Relaxed surfaces of CaCd3Se4 (I-42m)

Miller indices refer to the conventional cell with roughly a = 6.2 Å, c = 12.4 Å. A slab's termination, or an adsorbate's site, needn't be the most stable one. Unless it was free, the lattice is the bulk crystal's, which may come from another functional.

A (110) slab (3 Ca, 9 Cd and 12 Se atoms), relaxed in r2SCAN+rVV10 with the first 8 atoms held:
24
Lattice="7.5865 0 0 -2.4789 7.1701 0 0 0 26.1251" pbc="T T F"
Se 3.864 2.652 11.912
Cd 3.793 0 12.013
Cd -1.239 3.585 12.013
Se -1.169 6.237 12.114
Cd 0 0 14.213
Se -0.092 2.644 14.213
Ca 2.554 3.585 14.213
Se 2.579 6.393 14.213
Se -1.219 6.273 7.356
Se 3.813 2.688 7.495
Cd 3.458 0.194 8.131
Cd 6.054 3.839 8.131
Cd 2.639 3.524 9.691
Ca -2.45 7.15 9.74
Se 0.091 2.774 9.867
Se 2.515 6.178 9.867
Se -1.14 6.216 16.294
Cd 3.841 0 16.464
Cd -1.224 3.54 16.464
Se 3.832 2.675 16.553
Cd 2.129 3.888 18.119
Ca 7.468 0.084 18.431
Se -0.126 2.847 18.749
Se 2.376 6.359 18.749

A (102) slab (5 Ca, 15 Cd and 20 Se atoms), relaxed in r2SCAN+rVV10:
40
Lattice="6.2249 0 0 0 17.5418 0 0 0 23.982" pbc="T T F"
Se 1.721 8.729 7.395
Se 1.394 4.409 7.488
Se 1.502 13.065 7.479
Se 1.535 17.408 7.467
Ca 3.04 2.182 7.713
Cd 2.749 15.229 8.113
Cd 2.737 6.498 8.171
Cd 2.78 10.939 8.174
Ca 0.022 8.701 9.65
Cd 0.12 13.129 9.716
Se 4.846 15.322 9.665
Cd 0.174 17.51 9.704
Cd 0.181 4.233 9.809
Se 4.728 6.343 9.839
Se 4.817 2.099 9.858
Se 4.711 11.036 9.892
Cd 3.161 2.091 11.932
Se 1.678 4.306 12.008
Cd 3.201 6.497 11.991
Se 1.678 8.688 11.974
Se 1.556 13.028 11.989
Ca 3.282 15.268 11.991
Se 1.556 17.508 11.993
Cd 3.161 10.904 12.05
Se 4.711 1.958 14.09
Se 4.728 6.652 14.143
Se 4.817 10.896 14.124
Cd 0.181 8.761 14.173
Ca 0.022 4.294 14.332
Cd 0.174 13.026 14.278
Se 4.846 15.214 14.317
Cd 0.12 17.407 14.266
Cd 2.78 2.056 15.808
Cd 2.737 6.497 15.811
Cd 2.749 15.307 15.869
Ca 3.04 10.812 16.269
Se 1.394 8.585 16.494
Se 1.535 13.128 16.515
Se 1.502 17.472 16.503
Se 1.721 4.265 16.587

A (001) slab (3 Ca, 9 Cd and 12 Se atoms), relaxed in r2SCAN+rVV10:
24
Lattice="6.2249 0 0 0 6.2249 0 0 0 33.557" pbc="T T F"
Cd 0 3.112 8.793
Se 4.433 1.448 8.942
Se 1.792 4.777 8.942
Ca 0 0 10.622
Cd 3.112 3.112 10.563
Se 1.617 1.656 12.205
Se 4.608 4.569 12.205
Cd 3.112 0 13.654
Cd 0 3.112 13.719
Se 4.73 1.473 15.169
Se 1.495 4.752 15.169
Cd 0 0 16.779
Ca 3.112 3.112 16.779
Se 1.495 1.473 18.388
Se 4.73 4.752 18.388
Cd 0 3.112 19.838
Cd 3.112 0 19.903
Se 4.608 1.656 21.352
Se 1.617 4.569 21.352
Ca 0 0 22.935
Cd 3.112 3.112 22.994
Se 1.792 1.448 24.615
Se 4.433 4.777 24.615
Cd 0 3.112 24.764

A (103) slab (6 Ca, 18 Cd and 24 Se atoms), relaxed in r2SCAN+rVV10 with the first 18 atoms held:
48
Lattice="11.6212 0 0 3.3343 11.9949 0 0 0 25.3258" pbc="T T F"
Ca 6.62 1.39 10.945
Ca 8.287 7.388 10.945
Se 9.219 2.357 11.389
Se 10.886 8.355 11.389
Cd 10.763 0.239 11.804
Cd 12.43 6.236 11.804
Se 1.635 1.087 12.141
Se 3.302 7.084 12.141
Cd 4.953 5.084 12.663
Cd 6.62 11.082 12.663
Se 7.399 5.945 13.185
Se 9.066 11.943 13.185
Cd 9.096 3.932 13.522
Cd 10.763 9.93 13.522
Se 11.512 4.95 13.937
Se 13.179 10.948 13.937
Ca 1.618 2.781 14.381
Ca 3.285 8.778 14.381
Se 4.443 7.397 7.662
Se 2.582 0.896 7.893
Ca 4.839 10.3 8.191
Se 10.202 11.953 8.523
Se 8.31 5.791 8.644
Cd 5.74 5.495 8.882
Cd 7.757 11.496 9.015
Se 12.519 4.783 9.595
Cd 10.022 4.211 9.709
Cd 11.529 10.157 9.677
Se 14.083 10.574 9.683
Cd 3.292 8.031 9.809
Cd 2.29 2.555 9.933
Se 6.571 9.598 10.43
Se 4.829 3.591 10.458
Se 5.934 9.677 14.825
Se 4.25 3.812 14.89
Cd 5.829 1.582 15.376
Cd 9.944 1.014 15.541
Cd 8.08 6.657 15.519
Se 8.147 2.809 15.731
Cd 12.088 6.738 15.711
Se 10.09 8.434 15.654
Cd 5.725 11.915 16.228
Cd 4.667 5.869 16.47
Se 0.543 1.583 16.678
Se 2.619 7.463 16.786
Ca 7.833 9.494 17.02
Se 4.687 0.281 17.365
Se 6.764 6.792 17.67
